Relaxed crystal structures

Sc7AlN8 (R-3m), relaxed in r2SCAN:
{"group": "R-3m", "cell": {"a": 3.146, "c": 61.506}, "sites": [["Al", "3a", 0, 0, 0], ["Sc", "3b", 0, 0, 0.5], ["Sc", "6c", 0, 0, 0.1243], ["Sc", "6c", 0, 0, 0.2515], ["Sc", "6c", 0, 0, 0.3727], ["N", "6c", 0, 0, 0.0606], ["N", "6c", 0, 0, 0.1879], ["N", "6c", 0, 0, 0.3151], ["N", "6c", 0, 0, 0.4364]]}

Mg3Sc2N4 (P-3m1), relaxed in r2SCAN:
{"group": "P-3m1", "cell": {"a": 6.69, "c": 5.544}, "sites": [["Sc", "1a", 0, 0, 0], ["Sc", "3e", 0.5, 0, 0], ["Mg", "6i", 0.1792, 0.8208, 0.6201], ["N", "6i", 0.1607, 0.8393, 0.2381], ["N", "2d", "1/3", "2/3", 0.7963]]}
